Relaxed crystal structures

Mg5ZnN4 (Pmmn), relaxed in HSE06:
{"group": "Pmmn", "origin": 2, "cell": {"a": 6.702, "b": 7.059, "c": 5.127}, "sites": [["Mg", "2a", 0.25, 0.25, 0.2223], ["Mg", "8g", 0.0022, 0.0501, 0.749], ["Zn", "2b", 0.25, 0.75, 0.7743], ["N", "4e", 0.25, 0.0014, 0.002], ["N", "4f", 0.0008, 0.25, 0.4519]]}

Zn(NH2)2 (I-42d), relaxed in HSE06:
{"group": "I-42d", "cell": {"a": 5.582, "c": 9.24}, "sites": [["Zn", "4a", 0, 0, 0], ["N", "8d", 0.1683, 0.25, 0.125], ["H", "16e", 0.2808, 0.3384, 0.0571]]}

Zn(NH2)F (P212121), relaxed in HSE06:
{"group": "P2_12_12_1", "cell": {"a": 4.905, "b": 5.645, "c": 8.42}, "sites": [["Zn", "4a", 0.0285, 0.6787, 0.6469], ["F", "4a", 0.1844, 0.1115, 0.0498], ["N", "4a", 0.1969, 0.3825, 0.717], ["H", "4a", 0.3713, 0.4155, 0.7786], ["H", "4a", 0.2559, 0.2807, 0.6237]]}

CaZn(NH2)2F2 (Cmcm), relaxed in HSE06:
{"group": "Cmcm", "cell": {"a": 6.519, "b": 8.99, "c": 7.178}, "sites": [["Ca", "4a", 0, 0, 0], ["Zn", "4c", 0, 0.3617, 0.25], ["F", "8g", 0.2746, 0.4943, 0.25], ["N", "8f", 0, 0.275, 0.0051], ["H", "16h", 0.1215, 0.313, 0.9307]]}

MgZn(NH2)2F2 (P21), relaxed in HSE06:
{"group": "P2_1", "cell": {"a": 4.978, "b": 5.643, "c": 8.65, "beta": 89.65}, "sites": [["Zn", "2a", 0.0256, 0.6787, 0.3993], ["N", "2a", 0.1928, 0.3812, 0.4643], ["H", "2a", 0.368, 0.4141, 0.5201], ["H", "2a", 0.2453, 0.2797, 0.372], ["F", "2a", 0.1952, 0.1187, 0.7871], ["Mg", "2a", 0.4703, 0.3105, 0.8758], ["N", "2a", 0.3144, 0.6159, 0.9672], ["H", "2a", 0.1366, 0.5774, 0.0203], ["H", "2a", 0.2616, 0.733, 0.8833], ["F", "2a", 0.3124, 0.8816, 0.3015]]}

MgZn3(NH2)4F4 (P1), relaxed in HSE06:
{"group": "P1", "cell": {"a": 4.947, "b": 5.635, "c": 8.543, "alpha": 90.45, "beta": 89.92, "gamma": 89.73}, "sites": [["Zn", "1a", 0.027, 0.679, 0.398], ["Zn", "1a", 0.9725, 0.1783, 0.6028], ["N", "1a", 0.1932, 0.3815, 0.4688], ["N", "1a", 0.8037, 0.8821, 0.5361], ["H", "1a", 0.3682, 0.4166, 0.5265], ["H", "1a", 0.629, 0.9136, 0.4768], ["H", "1a", 0.2498, 0.2774, 0.3767], ["H", "1a", 0.7488, 0.7809, 0.6285], ["F", "1a", 0.1912, 0.117, 0.7954], ["F", "1a", 0.8115, 0.6087, 0.2086], ["Mg", "1a", 0.4688, 0.3095, 0.8831], ["Zn", "1a", 0.5263, 0.8174, 0.1101], ["N", "1a", 0.3031, 0.6141, 0.9754], ["N", "1a", 0.6883, 0.1141, 0.0406], ["H", "1a", 0.1336, 0.5792, 0.0388], ["H", "1a", 0.8702, 0.0766, 0.9904], ["H", "1a", 0.2366, 0.7241, 0.8897], ["H", "1a", 0.7339, 0.2223, 0.1324], ["F", "1a", 0.3153, 0.8849, 0.3073], ["F", "1a", 0.6882, 0.384, 0.7075]]}

KZn(NH2)2F (Cmcm), relaxed in HSE06:
{"group": "Cmcm", "cell": {"a": 4.215, "b": 13.539, "c": 8.596}, "sites": [["K", "4a", 0, 0, 0], ["Zn", "4c", 0, 0.7133, 0.25], ["F", "4c", 0, 0.8576, 0.25], ["N", "8f", 0, 0.6508, 0.0508], ["H", "16h", 0.186, 0.6732, 0.9843]]}

KZn(NH2)2F (C2/c), relaxed in HSE06:
{"group": "C2/c", "cell": {"a": 6.853, "b": 12.077, "c": 7.043, "beta": 119.45}, "sites": [["K", "4a", 0, 0, 0], ["Zn", "4e", 0, 0.6791, 0.25], ["F", "4e", 0, 0.8397, 0.25], ["N", "8f", 0.1672, 0.6188, 0.1234], ["H", "8f", 0.2376, 0.6825, 0.0846], ["H", "8f", 1.0566, 0.5845, 0.978]]}

Mg2Zn2(NH2)3F5 (P1), relaxed in HSE06:
{"group": "P1", "cell": {"a": 5.109, "b": 5.7, "c": 8.496, "alpha": 89.58, "beta": 89.11, "gamma": 88.84}, "sites": [["Zn", "1a", 0.0256, 0.6787, 0.3993], ["Zn", "1a", 0.9789, 0.172, 0.6003], ["N", "1a", 0.1809, 0.3736, 0.4558], ["N", "1a", 0.8149, 0.8784, 0.5416], ["H", "1a", 0.3563, 0.3989, 0.5071], ["H", "1a", 0.6403, 0.9109, 0.4892], ["H", "1a", 0.2248, 0.276, 0.359], ["H", "1a", 0.7706, 0.7804, 0.6383], ["F", "1a", 0.2165, 0.1156, 0.7782], ["F", "1a", 0.8281, 0.6598, 0.2013], ["Mg", "1a", 0.4654, 0.3043, 0.8768], ["Mg", "1a", 0.5214, 0.8061, 0.1251], ["N", "1a", 0.3216, 0.6101, 0.9683], ["H", "1a", 0.1456, 0.5809, 0.0222], ["H", "1a", 0.275, 0.7273, 0.8816], ["F", "1a", 0.597, 0.0972, 0.0311], ["F", "1a", 0.3231, 0.8689, 0.3112], ["F", "1a", 0.706, 0.3708, 0.7113]]}

CaMgZn2(NH2)3F5 (P1), relaxed in HSE06:
{"group": "P1", "cell": {"a": 5.054, "b": 5.875, "c": 8.918, "alpha": 89.85, "beta": 91.07, "gamma": 87.28}, "sites": [["Zn", "1a", 0.0256, 0.6787, 0.3993], ["Zn", "1a", 0.9704, 0.181, 0.5771], ["N", "1a", 0.1819, 0.377, 0.4523], ["N", "1a", 0.8167, 0.8902, 0.5259], ["H", "1a", 0.3584, 0.3948, 0.5069], ["H", "1a", 0.6374, 0.9154, 0.4731], ["H", "1a", 0.228, 0.2881, 0.3582], ["H", "1a", 0.777, 0.8026, 0.6204], ["F", "1a", 0.1627, 0.131, 0.7713], ["F", "1a", 0.8197, 0.651, 0.2084], ["Ca", "1a", 0.4807, 0.3132, 0.8738], ["Mg", "1a", 0.5106, 0.8137, 0.1391], ["N", "1a", 0.301, 0.6494, 0.9787], ["H", "1a", 0.1291, 0.6161, 0.0307], ["H", "1a", 0.2425, 0.7686, 0.9002], ["F", "1a", 0.6033, 0.0928, 0.0583], ["F", "1a", 0.3175, 0.8634, 0.3171], ["F", "1a", 0.685, 0.3855, 0.667]]}

SrMgZn2(NH2)3F5 (P1), relaxed in r2SCAN:
{"group": "P1", "cell": {"a": 4.139, "b": 5.61, "c": 9.841, "alpha": 92.61, "beta": 91.48, "gamma": 89.67}, "sites": [["Zn", "1a", 0.0256, 0.6787, 0.3993], ["Zn", "1a", 0.024, 0.1997, 0.5663], ["N", "1a", 0.2686, 0.3991, 0.4507], ["N", "1a", 0.7853, 0.9106, 0.5103], ["H", "1a", 0.4683, 0.448, 0.5077], ["H", "1a", 0.5858, 0.9524, 0.4535], ["H", "1a", 0.3457, 0.3076, 0.366], ["H", "1a", 0.7078, 0.8231, 0.5916], ["F", "1a", 0.1913, 0.1152, 0.7512], ["F", "1a", 0.772, 0.5551, 0.2366], ["Sr", "1a", 0.6772, 0.2666, 0.8723], ["Mg", "1a", 0.4939, 0.7491, 0.1328], ["N", "1a", 0.2337, 0.518, 1.0015], ["H", "1a", 0.0932, 0.4587, 0.0768], ["H", "1a", 0.0982, 0.6481, 0.9575], ["F", "1a", 0.7139, 0.9532, 0.0232], ["F", "1a", 0.2749, 0.8962, 0.281], ["F", "1a", 0.7521, 0.4486, 0.6622]]}

BaZn3(NH2)3F5 (P1), relaxed in r2SCAN:
{"group": "P1", "cell": {"a": 4.611, "b": 5.104, "c": 10.015, "alpha": 90.42, "beta": 91.3, "gamma": 88}, "sites": [["Zn", "1a", 0.0256, 0.6787, 0.3993], ["Zn", "1a", 0.0119, 0.1956, 0.5858], ["N", "1a", 0.2611, 0.3849, 0.4696], ["N", "1a", 0.7916, 0.9055, 0.5129], ["H", "1a", 0.4428, 0.4368, 0.5214], ["H", "1a", 0.6118, 0.9692, 0.4608], ["H", "1a", 0.3276, 0.2712, 0.3917], ["H", "1a", 0.7239, 0.7838, 0.5853], ["F", "1a", 0.1665, 0.085, 0.7628], ["F", "1a", 0.7627, 0.4954, 0.2738], ["Ba", "1a", 0.6481, 0.1897, 0.8899], ["Zn", "1a", 0.4459, 0.5966, 0.1555], ["N", "1a", 0.2005, 0.3436, 0.0693], ["H", "1a", 0.1548, 0.2099, 0.1404], ["H", "1a", 0.0198, 0.4648, 1.0645], ["F", "1a", 0.6607, 0.7228, 0.001], ["F", "1a", 0.265, 0.8691, 0.2683], ["F", "1a", 0.7301, 0.4406, 0.6747]]}

BaZn3(NH2)3F5 (P1), relaxed in HSE06:
{"group": "P1", "cell": {"a": 4.763, "b": 5.225, "c": 10.094, "alpha": 89.03, "beta": 91.07, "gamma": 87.41}, "sites": [["Zn", "1a", 0.0256, 0.6787, 0.3993], ["Zn", "1a", 0, 0.1904, 0.5904], ["N", "1a", 0.2422, 0.3809, 0.4745], ["N", "1a", 0.8057, 0.9001, 0.5166], ["H", "1a", 0.4171, 0.4275, 0.5263], ["H", "1a", 0.63, 0.9644, 0.4659], ["H", "1a", 0.3083, 0.2686, 0.3992], ["H", "1a", 0.7405, 0.7761, 0.5873], ["F", "1a", 0.1465, 0.1025, 0.7717], ["F", "1a", 0.7659, 0.5196, 0.2726], ["Ba", "1a", 0.6178, 0.1995, 0.8897], ["Zn", "1a", 0.4528, 0.6132, 0.156], ["N", "1a", 0.2249, 0.3602, 0.0739], ["H", "1a", 0.1767, 0.2277, 0.1439], ["H", "1a", 0.0443, 0.4695, 0.0592], ["F", "1a", 0.6482, 0.7439, -0.0018], ["F", "1a", 0.264, 0.8659, 0.2708], ["F", "1a", 0.7078, 0.4248, 0.6702]]}

BaZn3(NH2)3ClF4 (P1), relaxed in r2SCAN:
{"group": "P1", "cell": {"a": 4.46, "b": 5.618, "c": 10.207, "alpha": 96.5, "beta": 93.4, "gamma": 90.33}, "sites": [["Zn", "1a", 0.0256, 0.6787, 0.3993], ["Zn", "1a", 0.0185, 0.222, 0.5514], ["N", "1a", 0.2604, 0.4101, 0.4497], ["N", "1a", 0.796, 0.9248, 0.4969], ["H", "1a", 0.4503, 0.461, 0.5068], ["H", "1a", 0.6115, 0.9501, 0.4366], ["H", "1a", 0.3286, 0.3122, 0.3671], ["H", "1a", 0.722, 0.8469, 0.5744], ["F", "1a", 0.1922, 0.1676, 0.7316], ["F", "1a", 0.7593, 0.5137, 0.2548], ["Ba", "1a", 0.703, 0.2991, 0.8583], ["Zn", "1a", 0.4232, 0.6284, 0.1456], ["N", "1a", 0.2052, 0.3514, 0.0576], ["H", "1a", 0.3116, 0.199, 0.0795], ["H", "1a", 0.0283, 0.3535, 0.1172], ["Cl", "1a", 0.6908, 0.827, 1.0014], ["F", "1a", 0.2739, 0.8567, 0.2806], ["F", "1a", 0.76, 0.4724, 0.6436]]}

BaZn3(NH2)3ClF4 (P1), relaxed in r2SCAN:
{"group": "P1", "cell": {"a": 4.733, "b": 5.063, "c": 10.286, "alpha": 97.65, "beta": 101.99, "gamma": 93.16}, "sites": [["Ba", "1a", 0.0034, 0.0025, 0.0002], ["Zn", "1a", 0.1507, 0.4841, 0.6926], ["Zn", "1a", 0.4333, 0.7176, 0.247], ["Zn", "1a", 0.5597, 0.2803, 0.4439], ["N", "1a", 0.2902, 0.9603, 0.3794], ["N", "1a", 0.7078, 0.4721, 0.3154], ["N", "1a", 0.9356, 0.7702, 0.7462], ["H", "1a", 0.0866, 0.018, 0.3533], ["H", "1a", 0.2886, 0.864, 0.4603], ["H", "1a", 0.7246, 0.6994, 0.7094], ["H", "1a", 0.7313, 0.3387, 0.2362], ["H", "1a", 0.9072, 0.5672, 0.3562], ["H", "1a", 0.9613, 0.918, 0.6904], ["Cl", "1a", 0.4629, 0.3067, 0.8529], ["F", "1a", 0.1096, 0.5346, 0.106], ["F", "1a", 0.3728, 0.5378, 0.5541], ["F", "1a", 0.5575, 0.9553, 0.1233], ["F", "1a", 0.8946, 0.1909, 0.5722]]}

BaZn3(NH2)3ClF4 (P1), relaxed in HSE06:
{"group": "P1", "cell": {"a": 4.84, "b": 5.087, "c": 10.397, "alpha": 97.23, "beta": 101.59, "gamma": 92.53}, "sites": [["Ba", "1a", 0.0002, 0.0153, -0.0025], ["Zn", "1a", 0.1501, 0.4891, 0.6919], ["Zn", "1a", 0.4289, 0.7212, 0.2417], ["Zn", "1a", 0.5608, 0.2807, 0.447], ["N", "1a", 0.3052, 0.959, 0.3815], ["N", "1a", 0.6875, 0.4636, 0.31], ["N", "1a", 0.9362, 0.7719, 0.7493], ["H", "1a", 0.1054, 0.0172, 0.3611], ["H", "1a", 0.3098, 0.8537, 0.4589], ["H", "1a", 0.7317, 0.6988, 0.7169], ["H", "1a", 0.6969, 0.3219, 0.2334], ["H", "1a", 0.886, 0.5504, 0.3428], ["H", "1a", 0.9525, 0.9185, 0.6925], ["Cl", "1a", 0.449, 0.2995, 0.8509], ["F", "1a", 0.106, 0.5524, 0.1038], ["F", "1a", 0.3778, 0.5373, 0.5576], ["F", "1a", 0.5493, 0.9588, 0.1185], ["F", "1a", 0.8961, 0.2028, 0.5728]]}

BaZn3(NH2)3ClF4 (P1), relaxed in HSE06:
{"group": "P1", "cell": {"a": 4.808, "b": 4.913, "c": 10.589, "alpha": 97.21, "beta": 101.32, "gamma": 95.04}, "sites": [["Ba", "1a", -0.0067, -0.0266, 0.9922], ["Zn", "1a", 0.1848, 0.467, 0.6913], ["Zn", "1a", 0.4306, 0.713, 0.2422], ["Zn", "1a", 0.5874, 0.2846, 0.4551], ["N", "1a", 0.2912, 0.965, 0.3696], ["N", "1a", 0.6964, 0.4636, 0.3112], ["N", "1a", 0.8495, 0.2062, 0.611], ["H", "1a", 0.1021, 0.0363, 0.3383], ["H", "1a", 0.2646, 0.8537, 0.4421], ["H", "1a", 0.7295, 0.2047, 0.68], ["H", "1a", 0.6917, 0.3122, 0.2357], ["H", "1a", 0.8984, 0.5601, 0.3339], ["H", "1a", -0.0924, 0.0125, 0.6027], ["Cl", "1a", 0.5241, 0.3808, 0.8659], ["F", "1a", 0.1104, 0.5123, 0.1048], ["F", "1a", 0.3698, 0.5564, 0.5506], ["F", "1a", 0.5477, 0.9514, 0.1149], ["F", "1a", 1.0716, 0.7983, 0.774]]}

BaZn3(NH2)3ClF4 (P1), relaxed in HSE06:
{"group": "P1", "cell": {"a": 4.737, "b": 4.757, "c": 10.644, "alpha": 101.71, "beta": 85.57, "gamma": 89.66}, "sites": [["Ba", "1a", -0.0113, -0.0057, -0.0027], ["Zn", "1a", 0.6467, 0.5217, 0.7493], ["Zn", "1a", 0.2858, 0.7803, 0.2625], ["Zn", "1a", 0.2883, 0.3657, 0.4827], ["N", "1a", 0.0456, 0.0828, 0.3771], ["N", "1a", 0.4987, 0.5264, 0.3464], ["N", "1a", 0.4261, 0.2559, 0.6376], ["H", "1a", 0.9163, 0.186, 0.3291], ["H", "1a", 0.917, 0.9952, 0.4385], ["H", "1a", 0.2498, 0.213, 0.6903], ["H", "1a", 0.5457, 0.3543, 0.2731], ["H", "1a", 0.6852, 0.6141, 0.3718], ["H", "1a", 0.5365, 0.0664, 0.6153], ["Cl", "1a", -0.0427, 0.7381, 0.6144], ["F", "1a", 0.0706, 0.5523, 0.127], ["F", "1a", 0.499, 0.9974, 0.1461], ["F", "1a", 0.9122, 0.4213, 0.8637], ["F", "1a", 0.4972, 0.861, 0.8683]]}
